Relaxed point defects in CsBiO2 (C2/c)

Each is one defect in a periodic cell, named by the atoms that it adds and removes. Nearby atoms may have rearranged, and its site needn't be the most stable one. Unless it was free, the lattice is the bulk crystal's, which may come from another functional.

Cs in place of one O atom (Bi12Cs13O23, charge -1), loosely relaxed in r2SCAN+rVV10:
48
Lattice="3.209 -9.0381 -5.0171 -3.209 -9.0381 5.0171 -9.1569 -4.5191 -5.0648" pbc="T T T"
Bi -6.236 -12.745 -8.589
Cs -7.976 -19.36 -6.446
Cs -4.029 -14.895 -6.363
O -6.544 -13.352 -6.438
Bi -4.259 -9.818 -6.419
O -5.947 -8.585 -6.192
O -1.621 -12.956 -6.09
Cs -0.17 -10.273 -6.071
O -5.708 -17.427 -6.049
O -8.204 -5.398 -4.197
O -8.424 -14.167 -4.141
Cs -6.171 -12 -4.061
O -4.332 -9.579 -4.123
Bi -5.755 -17.215 -3.888
Bi -5.956 -8.273 -3.84
Cs -1.965 -7.722 -3.764
O -7.414 -18.464 -3.668
Bi -1.656 -13.002 -3.655
O -7.549 -9.577 -3.685
O -3.355 -4.876 -3.676
O 1.013 -9.139 -3.554
Cs -4.691 -14.202 -1.983
O -10.043 -13.152 -1.632
O -5.808 -8.682 -1.586
O -5.919 -17.472 -1.496
O -1.544 -13.827 -1.474
Cs -3.298 -10.389 -1.457
Cs 0.642 -5.673 -1.478
O -1.744 -3.964 -1.456
Bi 0.78 -9.89 -1.428
Cs -7.897 -14.917 -1.262
Bi -3.315 -5.313 -1.335
Bi -7.383 -10.028 -1.233
O -0.726 -8.453 -1.158
O -0.631 -17.318 -0.906
O -5.844 -11.903 -0.826
Bi -2.217 -15.471 -0.288
O -3.6 -13.931 0.711
O -3.255 -5.317 0.913
Cs -0.85 -12.322 1.023
O -7.425 -9.627 1.026
Bi -0.823 -8.254 1.123
Bi -5.068 -12.468 1.176
Cs -8.968 -12.287 1.201
Cs -4.899 -7.862 1.216
O -2.458 -9.532 1.271
Cs -0.876 -3.287 1.27
Bi -2.542 -9.874 3.669

Cs in place of one O atom (Bi12Cs13O23, charge +2, atomic moments summing to 0.6 μB), loosely relaxed in r2SCAN+rVV10:
48
Lattice="3.209 -9.0381 -5.0171 -3.209 -9.0381 5.0171 -9.1569 -4.5191 -5.0648" pbc="T T T"
O -6.704 -13.075 -6.556
Cs -4.323 -14.907 -6.451
Cs -0.141 -9.985 -6.415
Bi -8.326 -14.384 -6.327
Bi -4.194 -9.901 -6.256
Cs -8.305 -10.345 -6.231
O -1.865 -13.27 -5.962
O -5.85 -8.658 -6.005
Bi -6.324 -17.548 -4.189
O -4.395 -18.391 -4.102
Bi -1.395 -12.407 -4.064
O -8.237 -14.015 -4.014
O -4.082 -9.431 -3.992
O -8.369 -5.012 -4.049
Cs -9.837 -7.807 -3.873
Bi -9.871 -12.723 -3.792
Cs -5.745 -12.218 -3.827
Bi -5.798 -8.25 -3.751
Bi 2.383 -8.212 -3.774
Cs -1.625 -7.643 -3.84
O -7.655 -19.037 -3.594
Cs -9.724 -16.591 -3.469
O -7.28 -9.712 -3.521
O 0.798 -9.577 -3.536
O -3.298 -5.051 -3.457
O -2.836 -13.223 -2.866
Cs -4.444 -15.424 -2.811
O -6.067 -17.44 -1.765
O -9.954 -13.082 -1.51
O -5.829 -8.549 -1.468
Cs 0.726 -15.033 -1.378
Cs -3.234 -10.244 -1.353
O -2.014 -3.713 -1.414
Bi -7.326 -10.015 -1.262
O -9.173 -9.01 -1.307
Bi -3.26 -5.361 -1.245
O -0.824 -17.607 -1.076
Cs -7.514 -14.746 -1.117
O -0.753 -8.524 -1.029
O -4.727 -13.353 -0.768
Bi -2.675 -13.752 -0.594
O -3.243 -4.917 1.049
Cs -4.648 -7.851 1.103
Bi -5.097 -12.539 1.35
Cs -9.089 -12.357 1.261
O -3.237 -13.484 1.528
O -2.333 -9.534 1.458
Bi -2.418 -9.885 3.758

Cs in place of one Bi atom (Bi11Cs13O24, charge -2), loosely relaxed in r2SCAN+rVV10:
48
Lattice="3.209 -9.0381 -5.0171 -3.209 -9.0381 5.0171 -9.1569 -4.5191 -5.0648" pbc="T T T"
Cs -6.742 -12.093 -8.829
Cs -4.326 -14.785 -6.384
O -6.772 -13.138 -6.299
Bi -4.202 -9.901 -6.277
Cs -8.424 -10.293 -6.189
Cs -0.019 -10.253 -6.227
O -5.811 -17.594 -6.099
O -1.743 -13.054 -6.083
O -5.839 -8.613 -6.087
O -7.987 -5.321 -4.14
O -4.212 -9.552 -4.028
Bi -5.864 -17.243 -3.806
Cs -9.958 -16.77 -3.808
O -8.406 -14.103 -3.834
Bi -1.76 -12.713 -3.799
Cs -5.929 -12.354 -3.75
Bi -5.824 -8.201 -3.789
Cs -1.664 -7.827 -3.747
O -7.427 -18.624 -3.588
O -3.341 -14.099 -3.552
O -3.318 -4.984 -3.553
O -7.421 -9.531 -3.547
O 0.437 -9.845 -3.435
O -5.857 -17.557 -1.518
O -1.728 -13.11 -1.497
O -10.022 -12.968 -1.52
O -5.795 -8.561 -1.516
O -1.731 -4.026 -1.484
Cs 0.875 -14.797 -1.393
Bi -3.327 -14.443 -1.304
Cs -3.226 -10.327 -1.323
Bi -7.41 -9.874 -1.271
Bi 0.775 -9.909 -1.335
Bi -3.346 -5.343 -1.279
Cs -7.531 -14.833 -1.226
Bi -11.533 -14.428 -1.223
O -4.92 -13.111 -1.03
O -0.749 -8.464 -1.042
O -3.316 -14.119 1.035
O -7.432 -9.492 1.006
O -3.346 -4.974 0.993
Bi -4.88 -12.74 1.244
Cs -9.097 -12.331 1.197
Cs -4.835 -7.814 1.194
O -2.351 -9.603 1.282
Bi -0.809 -8.234 1.252
Cs -0.805 -3.111 1.251
O -3.991 -8.627 3.74

Cs in place of one Bi atom (Bi11Cs13O24, charge -1, atomic moments summing to 0.8 μB), loosely relaxed in r2SCAN+rVV10:
48
Lattice="3.209 -9.0381 -5.0171 -3.209 -9.0381 5.0171 -9.1569 -4.5191 -5.0648" pbc="T T T"
Cs -4.308 -14.787 -6.363
O -6.774 -13.138 -6.312
Bi -4.219 -9.905 -6.267
Cs -8.427 -10.272 -6.191
Cs -0.051 -10.262 -6.232
O -5.819 -17.58 -6.088
O -1.729 -13.057 -6.091
O -5.852 -8.608 -6.084
O -7.978 -5.399 -4.219
O -4.224 -9.555 -4.016
O -8.411 -14.095 -3.892
Bi -5.872 -17.252 -3.793
Cs -9.945 -16.823 -3.816
Bi -9.955 -12.726 -3.815
Bi -1.746 -12.709 -3.804
Bi -5.836 -8.21 -3.786
Cs -1.682 -7.822 -3.754
Cs 2.399 -7.533 -3.759
Cs -5.883 -12.328 -3.741
O -7.439 -18.636 -3.581
O -3.327 -14.093 -3.562
O -3.305 -4.992 -3.564
O -7.437 -9.538 -3.545
O 0.426 -9.901 -3.376
O -5.869 -17.569 -1.504
O -1.717 -13.099 -1.501
O -9.992 -12.957 -1.539
O -5.816 -8.563 -1.509
O -1.719 -4.011 -1.493
Cs 0.878 -14.751 -1.396
Bi -11.535 -14.37 -1.301
Bi -3.312 -14.441 -1.313
Cs -3.251 -10.327 -1.317
Bi -7.428 -9.877 -1.267
Bi 0.779 -9.902 -1.274
Bi -3.327 -5.339 -1.285
Cs -7.495 -14.839 -1.234
O -4.906 -13.114 -1.042
O -0.775 -8.486 -1.012
O -3.303 -14.127 1.028
O -7.446 -9.505 1.015
O -3.335 -4.977 0.987
Bi -4.872 -12.748 1.233
Cs -9.06 -12.316 1.21
Cs -4.891 -7.78 1.172
Cs -0.822 -3.14 1.259
O -2.333 -9.615 1.374
O -4.002 -8.612 3.744

Bi in place of one O atom (Bi13Cs12O23, charge +1), loosely relaxed in r2SCAN+rVV10:
48
Lattice="3.209 -9.0381 -5.0171 -3.209 -9.0381 5.0171 -9.1569 -4.5191 -5.0648" pbc="T T T"
Cs -4.331 -14.827 -6.595
O -6.819 -12.914 -6.562
Cs -8.131 -19.402 -6.389
Cs -0.165 -10.206 -6.26
Bi -4.276 -10.024 -6.27
O -5.855 -17.473 -6.074
O -5.858 -8.66 -6.077
O -1.794 -13.177 -6.038
O -8.4 -14.046 -4.093
O -4.306 -9.62 -3.967
O -8.397 -4.95 -4.049
Cs -6.357 -11.92 -3.876
Bi -5.964 -17.368 -3.751
Bi -5.791 -8.149 -3.839
Bi 2.406 -8.09 -3.779
Cs -1.854 -7.829 -3.775
Cs -9.768 -16.743 -3.738
Bi -1.646 -12.774 -3.732
O 0.762 -9.37 -3.586
O -7.554 -9.251 -3.571
O -3.267 -5.092 -3.615
O -7.468 -18.848 -3.544
Bi -4.189 -14.474 -3.213
O -9.969 -13.169 -1.568
O -5.916 -17.696 -1.471
O -5.821 -8.443 -1.543
O -1.892 -3.839 -1.54
O -1.482 -13.129 -1.406
Cs -7.419 -14.834 -1.336
Cs -3.327 -10.492 -1.312
Bi 0.78 -9.805 -1.327
Bi -7.454 -9.733 -1.3
Bi -3.358 -5.377 -1.273
O -4.509 -13.61 -1.197
Cs 0.647 -5.68 -1.168
O -0.789 -17.501 -1.064
O -0.91 -8.589 -1.067
Bi -2.686 -14.642 -0.632
O -7.465 -9.529 0.977
O -3.29 -5.114 0.985
Cs -4.772 -7.984 1.139
Cs -9.011 -12.341 1.168
Bi -0.913 -8.295 1.209
O -3.237 -13.77 1.285
Bi -5.014 -12.674 1.319
Cs -0.938 -3.171 1.26
O -2.436 -9.705 1.463
Bi -2.469 -9.895 3.783

Bi in place of one O atom (Bi13Cs12O23, charge +3), loosely relaxed in r2SCAN+rVV10:
48
Lattice="3.209 -9.0381 -5.0171 -3.209 -9.0381 5.0171 -9.1569 -4.5191 -5.0648" pbc="T T T"
Cs -4.273 -14.828 -6.744
O -6.766 -12.888 -6.543
Cs -8.1 -19.288 -6.327
Bi -8.323 -14.297 -6.318
Bi -4.251 -9.937 -6.285
Cs -0.091 -10.336 -6.133
O -5.824 -8.586 -6.061
O -1.819 -13.269 -6.017
O -5.644 -17.315 -5.824
O -8.403 -4.851 -4.077
O -8.387 -13.979 -4.039
Cs -6.441 -11.751 -3.957
O -4.27 -9.662 -4.03
Cs -9.855 -16.741 -3.8
Bi -1.8 -12.969 -3.758
Bi -5.694 -8.124 -3.81
Bi 2.366 -8.056 -3.756
Cs -1.831 -7.872 -3.71
O -7.337 -18.471 -3.556
Bi -5.584 -17.402 -3.608
O -3.367 -5.131 -3.571
Bi -4.669 -14.486 -3.46
O 0.799 -9.409 -3.531
O -7.53 -9.112 -3.502
O -10.031 -13.026 -1.56
O -1.864 -3.926 -1.582
O -1.675 -13.319 -1.474
O -5.673 -8.514 -1.53
O -5.777 -17.685 -1.435
O -4.712 -14.031 -1.39
Cs -7.635 -14.833 -1.321
Cs -3.249 -10.474 -1.297
Bi -7.369 -9.699 -1.3
Bi -3.357 -5.447 -1.281
Cs 0.66 -5.58 -1.214
O -0.86 -8.56 -1.051
O -0.848 -17.427 -1.046
Bi -2.834 -14.855 -0.733
O -7.275 -9.714 1.042
O -3.281 -5.027 0.999
O -3.347 -14.022 1.134
Cs -9.029 -12.296 1.173
Bi -0.911 -8.22 1.209
Cs -4.77 -7.964 1.19
Bi -5.061 -12.781 1.304
Cs -0.91 -3.149 1.281
O -2.43 -9.635 1.451
Bi -2.497 -9.797 3.771

Bi in place of one O atom (Bi13Cs12O23, charge -1), loosely relaxed in r2SCAN+rVV10:
48
Lattice="3.209 -9.0381 -5.0171 -3.209 -9.0381 5.0171 -9.1569 -4.5191 -5.0648" pbc="T T T"
Cs -4.277 -14.92 -6.752
O -6.79 -12.886 -6.646
Cs -8.329 -19.42 -6.352
Bi -4.24 -10.036 -6.327
Cs -0.253 -10.272 -6.203
O -5.892 -17.57 -6.142
O -1.769 -13.176 -6.075
O -5.829 -8.676 -6.105
O -8.327 -13.951 -4.083
O -8.422 -4.921 -4.114
O -4.262 -9.602 -3.995
Cs -6.17 -11.978 -3.924
Bi -5.788 -8.185 -3.882
Bi 2.341 -8.094 -3.887
Bi -5.923 -17.398 -3.823
Cs -9.655 -16.718 -3.784
Cs -1.871 -7.827 -3.755
Bi -1.758 -12.927 -3.742
O 0.729 -9.402 -3.587
O -7.561 -9.288 -3.647
O -7.468 -18.908 -3.547
O -3.201 -5.008 -3.491
Bi -4.082 -14.782 -3.373
O -9.955 -13.156 -1.555
O -5.851 -8.578 -1.602
O -5.899 -17.687 -1.503
O -1.577 -13.094 -1.369
Cs -3.256 -10.502 -1.351
Bi -7.506 -9.844 -1.389
Cs -7.253 -14.725 -1.299
Bi 0.818 -9.757 -1.31
Bi -3.337 -5.416 -1.262
O -1.85 -3.959 -1.315
Cs 0.676 -5.689 -1.223
O -0.833 -17.653 -1.134
O -0.852 -8.52 -1.054
O -4.789 -13.026 -0.659
Bi -3.081 -14.346 -0.587
O -7.519 -9.69 0.897
O -3.328 -5.202 1.041
Cs -4.755 -8.166 1.067
Cs -8.988 -12.381 1.167
Bi -0.861 -8.24 1.247
Cs -1.016 -3.205 1.296
O -2.32 -9.712 1.449
O -3.12 -13.326 1.465
Bi -5.003 -12.452 1.451
Bi -2.424 -9.952 3.756

Bi in place of one O atom (Bi13Cs12O23, charge +2, atomic moments summing to 0.7 μB), relaxed in r2SCAN+rVV10:
48
Lattice="3.209 -9.0381 -5.0171 -3.209 -9.0381 5.0171 -9.1569 -4.5191 -5.0648" pbc="T T T"
Cs -4.304 -14.84 -6.7
O -6.821 -12.911 -6.554
Cs -8.09 -19.374 -6.349
Bi -4.266 -10.014 -6.258
Cs -0.135 -10.266 -6.231
O -5.823 -8.625 -6.056
O -5.791 -17.392 -5.988
O -1.773 -13.205 -6.009
O -8.41 -14.043 -4.071
O -8.409 -4.867 -4.065
O -4.3 -9.667 -3.971
Cs -6.47 -11.817 -3.895
Bi -5.726 -8.136 -3.817
Bi 2.356 -8.069 -3.767
Bi -5.852 -17.361 -3.685
Cs -9.801 -16.748 -3.733
Bi -1.631 -12.851 -3.725
Cs -1.841 -7.867 -3.742
O 0.776 -9.421 -3.568
O -3.31 -5.096 -3.599
O -7.439 -18.728 -3.537
O -7.537 -9.16 -3.54
Bi -4.323 -14.346 -3.41
O -9.995 -13.129 -1.571
O -1.853 -3.913 -1.554
O -5.756 -8.457 -1.52
O -5.86 -17.724 -1.435
O -4.552 -13.722 -1.363
O -1.516 -13.201 -1.406
Cs -7.499 -14.841 -1.334
Cs -3.319 -10.492 -1.304
Bi 0.794 -9.821 -1.292
Bi -7.429 -9.694 -1.283
Bi -3.356 -5.431 -1.273
Cs 0.669 -5.629 -1.187
O -0.827 -17.454 -1.055
O -0.902 -8.606 -1.061
Bi -2.748 -14.704 -0.703
O -7.413 -9.584 1.01
O -3.244 -5.121 0.99
O -3.297 -13.942 1.191
Cs -9.013 -12.316 1.166
Bi -0.927 -8.281 1.204
Cs -4.812 -7.946 1.186
Bi -5.024 -12.722 1.336
Cs -0.912 -3.169 1.27
O -2.465 -9.676 1.464
Bi -2.498 -9.846 3.783

Bi in place of one Cs atom (Bi13Cs11O24, charge +2), loosely relaxed in r2SCAN+rVV10:
48
Lattice="3.209 -9.0381 -5.0171 -3.209 -9.0381 5.0171 -9.1569 -4.5191 -5.0648" pbc="T T T"
Bi -6.75 -12.745 -8.82
Bi -4.552 -9.63 -6.583
O -6.854 -13.184 -6.534
O -6.147 -8.232 -6.471
Cs -8.207 -19.494 -6.391
Cs -0.222 -10.142 -6.354
O -5.878 -17.492 -6.158
Cs -4.149 -14.662 -6.212
O -1.616 -12.922 -5.955
O -4.479 -9.372 -4.33
O -4.361 -18.369 -4.05
O -8.576 -14.835 -4.072
Bi -5.965 -16.982 -3.936
Bi -6.072 -8.105 -3.858
Cs -1.828 -7.785 -3.862
O -8.31 -5.016 -3.889
O -7.808 -18.054 -3.825
Cs -5.806 -12.254 -3.801
Cs -9.958 -7.827 -3.798
Bi -1.476 -12.617 -3.737
O 0.748 -9.512 -3.661
O -7.493 -9.59 -3.608
O -3.15 -4.863 -3.51
O -3.078 -13.863 -3.248
O -6.06 -17.47 -1.708
O -5.921 -8.352 -1.629
O -9.936 -13.355 -1.513
Bi 0.76 -10.092 -1.496
Cs -3.456 -10.209 -1.407
O -1.662 -3.914 -1.408
Bi -7.465 -9.758 -1.251
Bi -3.249 -5.262 -1.282
Cs -7.265 -14.705 -1.212
Cs 0.662 -5.938 -1.186
O -1.419 -12.73 -1.102
O -0.842 -8.829 -1.052
O -0.691 -17.719 -1.016
Bi -11.52 -14.629 -1.037
Bi -3.017 -14.136 -1.011
O -4.704 -12.926 -0.852
O -3.253 -5.056 1.073
Bi -0.816 -12.251 1.249
O -2.945 -13.495 1.262
Cs -8.991 -12.247 1.252
Bi -0.826 -8.765 1.253
Cs -4.922 -7.718 1.29
Bi -4.808 -12.452 1.388
O -2.212 -10.346 1.496

Bi in place of one Cs atom (Bi13Cs11O24, charge +1, atomic moments summing to 0.6 μB), loosely relaxed in r2SCAN+rVV10:
48
Lattice="3.209 -9.0381 -5.0171 -3.209 -9.0381 5.0171 -9.1569 -4.5191 -5.0648" pbc="T T T"
Bi -6.744 -12.747 -8.828
O -6.872 -13.194 -6.528
Bi -4.474 -9.644 -6.526
Cs -8.234 -19.485 -6.401
Cs -0.184 -10.151 -6.371
O -6.028 -8.209 -6.428
O -5.873 -17.516 -6.166
Cs -4.188 -14.661 -6.191
O -1.65 -12.883 -5.961
O -8.67 -14.989 -4.185
O -4.413 -9.34 -4.25
Bi -5.933 -17.044 -3.928
Bi -5.999 -8.046 -3.857
O -8.313 -5.008 -3.857
O -7.657 -18.252 -3.77
Cs -5.821 -12.206 -3.812
Cs -9.958 -7.811 -3.806
Cs -1.785 -7.743 -3.843
Bi -1.539 -12.559 -3.742
O 0.759 -9.507 -3.704
O -7.458 -9.5 -3.635
O -3.223 -4.9 -3.5
O -3.135 -13.82 -3.309
O -5.984 -17.479 -1.667
O -5.906 -8.303 -1.616
O -9.932 -13.335 -1.484
Bi 0.735 -10.102 -1.503
O -1.689 -3.95 -1.406
Cs -7.288 -14.682 -1.289
Cs -3.44 -10.153 -1.303
Bi -7.431 -9.739 -1.296
Bi -3.304 -5.255 -1.252
Cs 0.694 -5.925 -1.182
Bi -11.49 -14.639 -1.052
O -1.52 -12.693 -1.121
O -0.832 -8.804 -1.084
Bi -3.082 -14.131 -1.045
O -4.772 -12.917 -0.895
O -7.517 -9.359 0.939
O -3.295 -4.981 1.089
O -3.095 -13.675 1.215
Cs -9.02 -12.227 1.231
Bi -0.821 -12.231 1.247
Bi -0.807 -8.659 1.251
Cs -4.924 -7.676 1.316
Bi -4.857 -12.522 1.376
O -2.122 -10.481 1.619
O -3.878 -8.691 3.981
